Relaxed surfaces of Hf2CuGe4 (Cmcm)

Miller indices refer to the conventional cell with roughly a = 3.8 Å, b = 32.9 Å, c = 3.7 Å. A slab's termination, or an adsorbate's site, needn't be the most stable one. Unless it was free, the lattice is the bulk crystal's, which may come from another functional.

A (171) slab (10 Cu, 40 Ge and 20 Hf atoms), relaxed in r2SCAN:
70
Lattice="5.3242 0 0 1.2801 19.0484 0 0 0 25.0625" pbc="T T F"
Ge 2.068 3.204 7.357
Ge 3.411 11.594 7.525
Ge 3.404 6.338 7.692
Ge 0.697 6.354 7.68
Ge 1.979 9.554 7.72
Ge 4.741 14.801 7.848
Cu 0.74 1.113 7.923
Cu 3.408 1.12 7.927
Hf 4.651 8.94 7.898
Ge 2.016 14.813 7.883
Hf 4.732 3.733 7.995
Ge 3.361 18.131 8.04
Hf 6.022 17.437 8.115
Hf 6.049 12.232 8.166
Ge 4.743 1.796 9.855
Hf 2.042 7.615 10.007
Ge 0.74 10.275 10.025
Ge 0.736 5.061 10.069
Ge 3.395 5.058 10.066
Ge 2.044 13.563 10.241
Ge 4.712 13.564 10.226
Hf 3.376 16.098 10.183
Cu 2.076 18.807 10.203
Cu 4.656 18.808 10.207
Hf 2.076 2.502 10.254
Ge 4.702 8.131 10.392
Hf 3.364 10.969 10.367
Ge 6.036 16.734 10.625
Ge 2.084 0.512 12.192
Ge 0.739 3.735 12.447
Hf 4.746 6.281 12.373
Ge 3.383 9.101 12.417
Hf 4.745 1.188 12.523
Ge 3.419 3.745 12.458
Hf 6.049 14.773 12.539
Cu 2.057 17.5 12.529
Cu 4.693 17.509 12.533
Ge 2.086 6.86 12.646
Ge 2.05 12.216 12.604
Ge 4.73 12.226 12.616
Hf 0.724 9.68 12.69
Ge 3.385 15.449 12.871
Ge 6.038 18.276 14.437
Hf 2.106 4.992 14.696
Ge 0.768 7.83 14.67
Ge 0.757 2.398 14.836
Ge 3.426 2.398 14.821
Hf 3.394 13.459 14.808
Cu 2.094 16.201 14.855
Cu 4.673 16.202 14.859
Hf 3.374 18.912 14.879
Ge 4.729 5.686 15.037
Ge 2.075 10.904 14.996
Ge 4.734 10.9 14.993
Hf 3.428 8.347 15.056
Ge 6.051 14.166 15.207
Hf 4.744 3.729 16.896
Hf 6.052 17.573 16.948
Ge 3.389 16.879 17.023
Hf 6.062 12.229 17.067
Cu 2.062 14.841 17.135
Cu 4.73 14.848 17.139
Ge 3.453 1.148 17.18
Ge 0.729 1.16 17.214
Hf 0.819 7.021 17.164
Ge 3.491 6.407 17.343
Ge 2.066 9.624 17.37
Ge 4.773 9.607 17.383
Ge 2.059 4.367 17.537
Ge 3.402 12.758 17.705

A (061) slab (8 Cu, 32 Ge and 16 Hf atoms), relaxed in r2SCAN:
56
Lattice="3.775 0 0 1.8875 20.0722 0 0 0 26.9904" pbc="T T F"
Ge 3.773 9.078 7.388
Ge 3.774 12.912 7.714
Hf 3.773 6.332 8.091
Cu 3.774 3.165 8.167
Ge 3.773 0.816 8.593
Ge 1.886 4.517 8.611
Ge 1.887 17.277 8.554
Hf 1.887 11.034 8.757
Ge 1.886 8.203 8.92
Hf 1.887 14.519 9.067
Cu 1.886 2.094 9.464
Hf 3.774 19.17 9.884
Ge 3.775 16.396 10.1
Ge 3.775 12.847 10.19
Ge 3.774 10.335 10.61
Ge 3.774 7.015 10.657
Hf 3.774 4.139 10.822
Cu 3.775 1.074 11.069
Ge 1.887 15.316 11.796
Ge 1.888 18.764 11.823
Ge 1.887 2.382 11.933
Hf 1.887 8.769 11.862
Ge 1.887 5.899 12.086
Hf 1.888 12.466 12.133
Cu 1.887 0.037 12.717
Hf 3.775 17.085 13.029
Ge 3.776 10.783 13.19
Ge 3.775 14.281 13.337
Ge 3.775 4.796 13.653
Ge 3.774 8.293 13.801
Hf 3.775 1.991 13.961
Cu 1.888 19.04 14.274
Hf 1.887 6.61 14.857
Ge 1.888 13.178 14.904
Hf 1.888 10.308 15.128
Ge 1.888 16.695 15.058
Ge 1.887 0.312 15.167
Ge 1.888 3.761 15.194
Cu 3.775 18.003 15.922
Hf 3.776 14.938 16.169
Ge 3.776 12.062 16.333
Ge 3.776 8.742 16.38
Ge 3.775 6.23 16.8
Ge 3.776 2.681 16.891
Hf 1.888 19.979 17.107
Cu 1.889 16.983 17.526
Hf 1.888 4.558 17.923
Ge 1.889 10.874 18.07
Hf 1.888 8.043 18.233
Ge 1.888 1.8 18.436
Ge 1.889 14.56 18.379
Ge 3.777 18.261 18.397
Cu 3.776 15.911 18.823
Hf 3.777 12.745 18.9
Ge 3.776 6.164 19.276
Ge 3.777 9.999 19.602

A (041) slab (6 Cu, 24 Ge and 12 Hf atoms), relaxed in r2SCAN:
42
Lattice="3.775 0 0 1.8875 18.2322 0 0 0 24.8555" pbc="T T F"
Ge 3.776 6.073 7.529
Ge 3.774 15.91 7.829
Ge 3.773 2.197 7.876
Cu 1.888 7.263 8.143
Ge 3.776 12.032 8.152
Hf 1.888 4.309 8.919
Hf 1.887 17.757 8.869
Hf 3.775 9.383 9.188
Hf 1.887 14.202 9.2
Ge 1.886 1.563 9.535
Ge 1.888 11.413 9.802
Cu 3.776 6.372 9.973
Ge 3.775 16.271 10.271
Ge 1.888 7.859 10.467
Ge 3.775 4.116 10.894
Ge 3.774 13.899 11.17
Ge 3.776 0.716 11.449
Cu 1.888 5.632 11.611
Ge 3.776 10.535 11.728
Hf 1.887 2.68 12.32
Hf 1.888 16.217 12.256
Hf 3.775 7.821 12.536
Hf 1.887 12.516 12.6
Ge 3.774 18.198 13.128
Cu 3.775 4.869 13.244
Ge 1.887 9.785 13.407
Ge 3.776 14.834 13.686
Ge 1.887 6.385 13.962
Ge 3.775 2.642 14.389
Ge 3.775 12.462 14.585
Cu 1.886 4.129 14.882
Ge 1.887 17.321 15.054
Ge 3.776 8.938 15.321
Hf 1.888 1.118 15.668
Hf 1.888 14.532 15.655
Hf 3.775 6.192 15.936
Hf 1.888 10.976 15.987
Cu 3.774 3.238 16.713
Ge 3.774 16.701 16.703
Ge 1.889 8.304 16.98
Ge 3.776 12.823 17.026
Ge 1.887 4.428 17.327

A (151) slab (10 Cu, 40 Ge and 20 Hf atoms), relaxed in r2SCAN:
70
Lattice="5.3242 0 0 -1.3674 17.8975 0 0 0 27.3049" pbc="T T F"
Ge 2.073 11.405 7.705
Hf -0.619 10.671 7.797
Ge 2.066 5.051 7.944
Ge 3.408 8.144 7.883
Ge 0.708 8.166 7.89
Hf 4.729 5.644 8.514
Cu 0.733 3.065 8.755
Cu 3.416 3.065 8.757
Ge 2.074 1.074 9.108
Hf 4.738 0.409 9.263
Ge 0.689 12.72 9.337
Ge -0.65 15.677 9.31
Ge 2.059 15.692 9.333
Hf 3.35 13.143 9.882
Hf 2.083 9.744 10.04
Ge 0.737 7.239 10.408
Ge 3.4 7.238 10.409
Ge -0.546 10.402 10.357
Ge 4.742 3.976 10.599
Hf 2.079 4.725 10.902
Cu 0.802 2.018 11.187
Cu 3.365 2.014 11.185
Hf 0.716 17.238 11.5
Ge 4.749 0.034 11.845
Ge -0.615 14.752 11.837
Ge 2.066 14.751 11.843
Ge 3.366 11.547 12.094
Hf 0.728 12.232 12.294
Hf -0.603 8.744 12.531
Ge 2.072 9.35 12.744
Ge 0.748 6.231 12.929
Ge 3.426 6.226 12.93
Ge 2.09 3.019 13.069
Hf 4.752 3.728 13.329
Cu 0.771 1.027 13.65
Cu 3.419 1.032 13.655
Hf 3.394 16.229 13.976
Ge 0.732 16.938 14.236
Ge -0.603 13.731 14.375
Ge 2.074 13.726 14.376
Ge 0.75 10.607 14.561
Hf 3.426 11.213 14.774
Hf 2.095 7.725 15.011
Ge -0.544 8.411 15.21
Ge 4.765 2.026 15.46
Ge 0.756 5.207 15.462
Ge 3.437 5.205 15.468
Hf 2.106 2.719 15.805
Cu 0.825 0.046 16.12
Cu 3.388 0.041 16.118
Hf 0.744 15.232 16.403
Ge 3.405 15.981 16.706
Ge 3.368 9.555 16.948
Ge -0.578 12.719 16.896
Ge 2.085 12.718 16.897
Hf 0.74 10.213 17.265
Hf 4.797 6.814 17.423
Hf 4.776 1.65 18.041
Ge 0.763 4.265 17.972
Ge 3.472 4.28 17.995
Ge 2.133 7.237 17.968
Ge 2.115 0.985 18.197
Cu -0.594 16.892 18.548
Cu 2.089 16.892 18.55
Hf 3.418 14.313 18.791
Ge -0.585 11.814 19.422
Ge 2.114 11.791 19.415
Ge 0.756 14.906 19.361
Hf 3.441 9.286 19.508
Ge 0.749 8.552 19.599

A (170) slab (8 Cu, 32 Ge and 16 Hf atoms), relaxed in r2SCAN:
56
Lattice="3.7544 0 0 0 21.2274 0 0 0 25.6025" pbc="T T F"
Ge 0.939 19.461 7.393
Ge 0.939 15.748 7.616
Ge 0.939 10.143 7.698
Cu 0.939 4.161 7.754
Hf 0.939 0.998 7.925
Ge 0.939 6.529 7.99
Hf 0.939 12.861 8.175
Ge 2.816 2.844 8.305
Hf 2.816 17.632 8.843
Ge 2.816 14.677 8.897
Ge 2.816 20.421 8.885
Cu 2.816 5.315 8.971
Hf 2.816 8.326 9.159
Ge 2.816 11.09 9.214
Ge 0.939 0.463 10.538
Hf 0.939 3.344 10.49
Cu 0.939 6.43 10.483
Ge 0.939 18.34 10.686
Ge 0.939 12.313 10.837
Hf 0.939 15.185 10.874
Ge 0.939 8.857 11.078
Ge 2.816 5.179 11.451
Ge 2.816 16.951 11.825
Ge 2.816 1.678 11.886
Hf 2.816 20.019 11.871
Cu 2.816 7.583 12.061
Hf 2.816 10.629 12.169
Ge 2.816 13.485 12.249
Ge 0.939 2.883 13.354
Hf 0.939 5.739 13.434
Cu 0.939 8.785 13.542
Ge 0.939 14.69 13.717
Hf 0.939 17.576 13.732
Ge 0.939 20.644 13.777
Ge 0.939 11.188 14.152
Ge 2.816 7.511 14.525
Hf 2.816 1.183 14.728
Ge 2.816 4.054 14.765
Ge 2.816 19.255 14.917
Cu 2.816 9.937 15.119
Hf 2.816 13.023 15.113
Ge 2.816 15.905 15.064
Ge 0.939 5.277 16.389
Hf 0.939 8.042 16.443
Cu 0.939 11.053 16.632
Ge 0.939 1.691 16.705
Ge 0.939 17.174 16.717
Hf 0.939 19.963 16.76
Ge 0.939 13.524 17.297
Hf 2.816 3.507 17.427
Ge 2.816 9.838 17.613
Hf 2.816 15.37 17.677
Cu 2.816 12.207 17.848
Ge 2.816 6.224 17.904
Ge 2.816 0.62 17.986
Ge 2.816 18.134 18.209

A (021) slab (6 Cu, 24 Ge and 12 Hf atoms), relaxed in r2SCAN:
42
Lattice="3.775 0 0 1.8875 17.0331 0 0 0 25.8134" pbc="T T F"
Ge 3.775 11.841 7.497
Ge 3.775 5.956 7.895
Hf 1.888 13.997 8.153
Ge 3.775 16.053 8.296
Cu 1.888 7.194 8.411
Ge 3.775 2.247 9.029
Hf 3.775 9.409 8.988
Ge 1.888 11.484 9.249
Hf 1.888 4.43 9.615
Ge 3.775 14.25 10.045
Cu 3.775 6.663 10.27
Hf 1.888 16.72 10.321
Ge 1.888 8.224 10.571
Ge 1.888 1.846 10.765
Ge 3.775 11.083 11.252
Ge 3.775 4.633 11.59
Hf 1.888 13.197 11.72
Cu 1.888 6.236 12.043
Ge 3.775 15.655 12.121
Hf 3.775 8.591 12.578
Ge 3.775 1.387 12.75
Ge 1.888 10.681 13.064
Hf 1.888 3.477 13.236
Ge 3.775 13.446 13.693
Cu 3.775 5.831 13.77
Hf 1.888 15.904 14.094
Ge 1.888 7.435 14.224
Ge 1.888 0.985 14.561
Ge 3.775 10.222 15.048
Ge 3.775 3.844 15.242
Cu 1.888 5.405 15.544
Hf 1.888 12.381 15.492
Ge 3.775 14.851 15.768
Hf 3.775 7.637 16.199
Ge 3.775 0.584 16.564
Hf 1.888 2.659 16.826
Ge 1.888 9.821 16.784
Cu 3.775 4.874 17.402
Ge 3.775 13.047 17.518
Hf 1.888 15.103 17.661
Ge 1.888 6.112 17.918
Ge 1.888 0.227 18.316

A (111) slab (16 Cu, 64 Ge and 32 Hf atoms), relaxed in r2SCAN:
112
Lattice="5.3242 0 0 2.6475 33.3348 0 0 0 25.6147" pbc="T T F"
Cu 2.029 24.848 7.675
Cu 4.676 24.845 7.673
Ge 4.696 29.439 7.925
Ge 6.033 12.621 8.044
Ge 7.351 29.365 8.027
Ge 4.728 0.561 8.138
Ge 3.388 12.541 8.114
Ge 3.387 17.048 8.121
Ge 6.019 22.969 8.308
Hf 6.043 17.701 8.519
Ge 3.351 26.67 8.474
Hf 2.046 1.21 8.568
Ge 2.037 6.412 8.62
Hf 3.364 22.331 8.779
Hf 4.704 5.783 8.946
Ge 4.701 9.564 8.861
Ge 1.996 15.098 8.976
Hf 6.007 27.136 9.009
Ge 5.976 31.998 9.025
Hf 2.031 10.349 9.185
Hf 4.66 14.709 9.427
Hf 3.316 31.468 9.364
Ge 4.675 19.955 9.497
Ge 0.704 3.419 9.608
Ge 2.026 19.962 9.559
Ge 3.363 3.417 9.697
Cu 2.024 24.591 10.085
Cu 4.698 24.595 10.086
Cu 0.729 7.926 10.165
Cu 3.354 7.925 10.152
Ge 4.679 29.151 10.507
Ge 6.018 12.385 10.62
Ge 7.357 29.144 10.585
Ge 3.38 12.386 10.678
Hf 3.387 17.691 10.938
Ge 2.086 0.331 11.009
Hf 4.72 1.086 10.976
Ge 6.079 16.906 10.979
Hf 6.021 22.07 11.138
Ge 3.359 22.888 11.307
Hf 2.038 5.452 11.404
Ge 4.699 6.267 11.509
Ge 6.024 26.113 11.518
Hf 3.36 26.866 11.534
Ge 2.041 9.375 11.725
Hf 4.701 10.147 11.768
Hf 2.025 14.479 11.99
Hf 6.015 31.184 11.951
Ge 4.66 15.127 12.082
Ge 3.327 31.823 12.051
Ge 2.014 19.813 12.237
Ge 4.683 19.83 12.229
Ge 0.698 3.177 12.355
Ge 3.37 3.167 12.371
Cu 1.997 24.367 12.69
Cu 4.72 24.366 12.687
Cu 0.738 7.693 12.925
Cu 3.339 7.693 12.928
Ge 4.689 28.892 13.244
Ge 7.361 28.882 13.26
Ge 3.376 12.229 13.386
Ge 6.046 12.246 13.378
Ge 3.399 16.933 13.533
Ge 4.732 0.237 13.563
Hf 6.034 17.58 13.625
Hf 2.045 0.875 13.664
Hf 3.358 21.913 13.846
Ge 6.018 22.685 13.89
Hf 4.699 5.194 14.081
Ge 2.035 5.947 14.097
Ge 3.36 25.792 14.106
Hf 6.021 26.607 14.21
Ge 4.7 9.171 14.308
Hf 2.038 9.989 14.477
Ge 1.98 15.153 14.635
Hf 3.339 30.973 14.638
Ge 5.973 31.729 14.606
Hf 4.672 14.369 14.676
Ge 4.679 19.674 14.937
Ge 0.702 2.915 15.03
Ge 2.041 19.674 14.995
Ge 3.38 2.908 15.108
Cu 2.006 24.134 15.45
Cu 0.71 7.469 15.53
Cu 3.361 7.464 15.528
Cu 4.705 24.135 15.462
Ge 4.696 28.642 15.917
Ge 7.355 28.64 16.007
Ge 3.384 12.105 16.117
Ge 6.033 12.097 16.056
Hf 3.399 17.35 16.188
Hf 4.743 0.591 16.25
Hf 6.028 21.71 16.43
Ge 2.083 0.062 16.59
Hf 2.052 4.924 16.606
Ge 6.063 16.961 16.639
Hf 3.355 26.276 16.669
Hf 4.695 9.728 16.836
Ge 3.358 22.496 16.754
Ge 6.022 25.647 16.994
Hf 6.013 30.849 17.046
Ge 4.708 5.389 17.141
Hf 2.016 14.359 17.096
Ge 2.04 9.091 17.307
Ge 4.672 15.011 17.494
Ge 4.671 19.519 17.501
Ge 3.331 31.499 17.477
Ge 0.708 2.694 17.587
Ge 2.026 19.438 17.571
Ge 3.363 2.62 17.689
Cu 0.705 7.212 17.94
Cu 3.383 7.214 17.942

A (101) slab (16 Cu, 64 Ge and 32 Hf atoms), relaxed in r2SCAN:
112
Lattice="5.3242 0 0 0 33.2284 0 0 0 24.3171" pbc="T T F"
Ge 0.622 0.85 7.417
Ge 3.284 15.765 7.417
Ge 3.312 6.685 7.457
Ge 0.649 9.93 7.457
Ge 0.628 20.208 7.51
Ge 3.29 29.634 7.51
Ge 3.286 20.309 7.644
Cu 0.666 24.925 7.622
Cu 3.329 24.917 7.622
Ge 0.624 29.533 7.644
Hf 3.299 1.509 7.797
Hf 0.646 6.073 7.84
Hf 3.308 10.541 7.84
Hf 0.637 15.105 7.797
Ge 4.678 17.633 8.401
Ge 1.991 23.08 8.366
Ge 4.653 26.763 8.366
Ge 2.016 32.21 8.401
Ge 4.648 3.781 8.685
Ge 1.986 12.833 8.685
Ge 1.994 3.792 8.775
Ge 4.656 12.822 8.775
Hf 2.015 18.083 8.813
Hf 4.656 22.439 8.773
Hf 1.994 27.403 8.773
Hf 4.677 31.76 8.813
Cu 1.981 8.302 8.864
Cu 4.643 8.312 8.864
Cu 0.636 24.928 10.046
Cu 3.298 24.914 10.046
Ge 0.652 20.325 10.106
Ge 3.314 29.517 10.106
Hf 0.628 1.579 10.219
Hf 3.29 15.035 10.219
Ge 3.306 20.321 10.198
Ge 0.644 29.522 10.198
Ge 3.263 0.823 10.295
Hf 3.315 5.971 10.317
Hf 0.653 10.643 10.317
Ge 0.601 15.791 10.295
Ge 0.651 6.759 10.358
Ge 3.313 9.855 10.358
Hf 1.976 22.511 11.328
Ge 4.638 23.302 11.338
Ge 1.976 26.541 11.338
Hf 4.638 27.332 11.328
Ge 4.652 3.763 11.441
Ge 1.99 12.851 11.441
Hf 4.649 18.183 11.409
Hf 1.987 31.66 11.409
Ge 1.986 3.75 11.46
Ge 4.648 12.864 11.46
Ge 2.013 17.539 11.462
Ge 4.675 32.304 11.462
Cu 1.985 8.306 11.68
Cu 4.648 8.309 11.68
Cu 0.648 24.92 12.637
Cu 3.31 24.923 12.637
Ge 0.62 0.925 12.855
Hf 3.308 1.569 12.908
Hf 0.646 15.045 12.908
Ge 3.282 15.69 12.855
Ge 0.647 20.365 12.857
Ge 3.305 20.377 12.876
Ge 0.643 29.465 12.876
Ge 3.309 29.478 12.857
Hf 0.657 5.897 12.99
Ge 3.319 6.688 12.979
Ge 0.657 9.926 12.979
Hf 3.319 10.717 12.99
Ge 4.694 17.438 14.023
Hf 4.642 22.585 14
Ge 1.982 23.373 13.959
Ge 4.644 26.469 13.959
Hf 1.98 27.257 14
Ge 2.032 32.405 14.023
Ge 4.651 3.707 14.119
Ge 1.989 12.907 14.119
Hf 2.005 18.193 14.098
Hf 4.667 31.649 14.098
Ge 1.981 3.711 14.212
Ge 4.643 12.903 14.212
Cu 1.997 8.314 14.271
Cu 4.659 8.3 14.271
Hf 0.618 1.469 15.504
Hf 3.301 5.825 15.544
Hf 0.639 10.789 15.544
Hf 3.28 15.145 15.504
Ge 0.639 20.406 15.542
Cu 0.652 24.916 15.453
Cu 3.314 24.926 15.453
Ge 3.301 29.436 15.542
Ge 3.309 20.395 15.633
Ge 0.647 29.447 15.633
Ge 3.279 1.019 15.916
Ge 0.617 15.595 15.916
Ge 0.642 6.466 15.951
Ge 3.304 10.148 15.951
Hf 4.659 18.124 16.52
Hf 1.987 22.688 16.478
Hf 4.649 27.155 16.478
Hf 1.996 31.719 16.52
Ge 4.671 3.695 16.673
Cu 1.966 8.311 16.695
Cu 4.629 8.303 16.695
Ge 2.009 12.919 16.673
Ge 2.005 3.594 16.807
Ge 4.667 13.02 16.807
Ge 2.011 17.464 16.9
Ge 4.646 23.299 16.86
Ge 1.984 26.544 16.86
Ge 4.673 32.379 16.9

A (131) slab (8 Cu, 32 Ge and 16 Hf atoms), relaxed in r2SCAN:
56
Lattice="5.3242 0 0 1.3092 17.0873 0 0 0 24.8895" pbc="T T F"
Ge 2.022 9.458 7.502
Ge 0.619 3.069 7.741
Ge 3.284 3.237 7.769
Ge 4.738 0.042 7.938
Hf 4.682 10.014 8.011
Hf 2.044 0.784 8.453
Cu 0.709 7.571 8.525
Cu 3.346 7.577 8.528
Ge 4.613 15.231 8.717
Ge 2.041 5.581 9.029
Hf 1.969 14.637 9.01
Hf 4.704 4.988 9.407
Ge 3.325 12.106 9.358
Ge 6.003 12.102 9.364
Ge 0.705 2.54 10.248
Ge 3.368 2.533 10.241
Ge 4.689 8.713 10.268
Hf 2.023 9.586 10.417
Ge 3.349 16.471 10.789
Hf 4.682 0.118 10.881
Cu 0.771 6.885 11.088
Cu 3.282 6.873 11.08
Hf 4.678 13.875 11.356
Ge 2.006 14.44 11.611
Hf 2.041 4.363 11.897
Ge 6.004 11.439 12.008
Ge 3.36 11.45 12.017
Ge 4.695 5.154 12.132
Ge 2.026 8.201 12.757
Ge 0.716 1.916 12.882
Ge 3.361 1.905 12.873
Hf 4.679 8.992 12.993
Ge 6.024 16.002 13.278
Hf 3.352 16.567 13.533
Cu 0.626 6.47 13.801
Cu 3.439 6.481 13.809
Hf 2.038 13.237 14.008
Ge 4.681 13.971 14.1
Hf 4.698 3.768 14.472
Ge 2.032 4.642 14.621
Ge 3.352 10.822 14.648
Ge 6.015 10.815 14.641
Ge 3.396 1.249 15.532
Ge 0.718 1.253 15.525
Hf 2.017 8.367 15.482
Ge 4.68 7.774 15.861
Hf 6.061 15.805 15.879
Ge 3.417 15.211 16.173
Cu 0.688 5.784 16.364
Cu 3.374 5.778 16.361
Hf 4.677 12.57 16.436
Hf 2.038 3.341 16.879
Ge 1.983 13.313 16.952
Ge 3.437 10.118 17.121
Ge 6.102 10.286 17.149
Ge 4.698 3.897 17.387

A (150) slab (8 Cu, 32 Ge and 16 Hf atoms), relaxed in r2SCAN:
56
Lattice="3.7544 0 0 0 19.1076 0 0 0 28.0504" pbc="T T F"
Ge 0.939 12.906 7.561
Ge 0.939 16.848 7.597
Ge 0.939 3.407 8.408
Cu 2.816 11.81 8.353
Hf 0.939 0.409 8.478
Ge 0.939 7.114 8.764
Hf 2.816 14.828 8.783
Ge 2.816 17.602 9.198
Ge 2.816 2.123 9.473
Hf 0.939 9.829 9.575
Hf 2.816 5.079 9.927
Cu 0.939 12.864 10.033
Ge 2.816 7.867 10.372
Ge 2.816 11.429 10.722
Ge 0.939 15.191 10.754
Ge 0.939 18.623 11.018
Hf 0.939 2.356 11.514
Cu 2.816 13.768 11.578
Ge 0.939 5.495 11.856
Hf 2.816 16.771 12.071
Ge 0.939 8.845 12.185
Ge 2.816 0.466 12.586
Ge 2.816 3.934 12.777
Hf 0.939 11.658 12.76
Cu 0.939 14.696 13.179
Hf 2.816 6.963 13.271
Ge 2.816 9.767 13.795
Ge 2.816 13.306 13.974
Ge 0.939 16.989 14.076
Ge 0.939 1.42 14.256
Hf 0.939 4.225 14.779
Cu 2.816 15.599 14.871
Ge 0.939 7.254 15.273
Hf 2.816 18.637 15.291
Ge 0.939 10.721 15.464
Ge 2.816 2.342 15.866
Hf 0.939 13.523 15.98
Ge 2.816 5.693 16.194
Hf 2.816 8.831 16.536
Cu 0.939 16.527 16.472
Ge 2.816 11.672 17.033
Ge 2.816 15.104 17.297
Ge 0.939 18.866 17.329
Ge 0.939 3.32 17.678
Cu 2.816 17.431 18.018
Hf 0.939 6.108 18.124
Hf 2.816 1.358 18.475
Ge 0.939 9.064 18.577
Ge 0.939 12.692 18.853
Ge 2.816 4.073 19.286
Hf 0.939 15.466 19.267
Ge 2.816 7.78 19.642
Hf 2.816 10.779 19.572
Cu 0.939 18.485 19.697
Ge 2.816 13.447 20.453
Ge 2.816 17.388 20.489
